Relaxed surfaces of ScZnAsO (R-3m)

Miller indices refer to the conventional cell with roughly a = 3.8 Å, c = 28.6 Å. A slab's termination, or an adsorbate's site, needn't be the most stable one. Unless it was free, the lattice is the bulk crystal's, which may come from another functional.

A (0001) slab (4 As, 4 O, 4 Sc and 4 Zn atoms), relaxed in r2SCAN+rVV10:
16
Lattice="3.775 0 0 -1.8875 3.2692 0 0 0 32.7663" pbc="T T F"
Zn 0 0 7.538
As 0 2.179 8.219
Sc 1.887 1.09 10.191
O 0 0 10.652
O 1.887 1.09 12.225
Sc 0 0 12.686
As 0 2.179 14.583
Zn 1.887 1.09 15.574
Zn 0 2.179 17.192
As 1.887 1.09 18.183
Sc 0 0 20.081
O 0 2.179 20.541
O 0 0 22.114
Sc 0 2.179 22.575
As 1.887 1.09 24.548
Zn 0 0 25.228

A (0001) slab (6 As, 6 O, 6 Sc and 6 Zn atoms), relaxed in r2SCAN+rVV10 with the first 10 atoms held:
24
Lattice="3.775 0 0 -1.8875 3.2692 0 0 0 42.5075" pbc="T T F"
Zn 1.887 1.09 15.575
Zn 0 2.179 17.191
As 1.887 1.09 18.167
Sc 0 0 20.022
O 0 2.179 20.477
O 0 0 22.031
Sc 0 2.179 22.485
As 1.887 1.09 24.34
Zn 0 0 25.316
Zn 1.887 1.09 26.932
Zn 0 0 7.538
As 0 2.179 8.219
Sc 1.887 1.09 10.191
O 0 0 10.652
O 1.887 1.09 12.225
Sc 0 0 12.686
As 0 2.179 14.583
As 0 0 27.924
Sc 0 2.179 29.822
O 1.887 1.09 30.282
O 0 2.179 31.856
Sc 1.887 1.09 32.316
As 0 0 34.289
Zn 0 2.179 34.969
